Relaxed structures from a DFT study of a free-standing 0.23 nm thick (100) film of ZrN (Fm-3m); 1 atomic layer

They can include metastable forms, forms that only their symmetry keeps from distorting, and reference structures, such as a clean host or a free molecule. Many lattices were held, and may come from another functional.

A film (1 N and 1 Zr atoms), relaxed in PBEsol:
2
Lattice="3.2402 0 0 0 3.2402 0 0 0 15" pbc="T T F"
Zr 0 0 7.5
N 1.62 1.62 7.5

A film (1 N and 1 Zr atoms, net moment 0.1 μB), relaxed in r2SCAN:
2
Lattice="3.2402 0 0 0 3.2402 0 0 0 15" pbc="T T F"
Zr 0 0 7.5
N 1.62 1.62 7.5
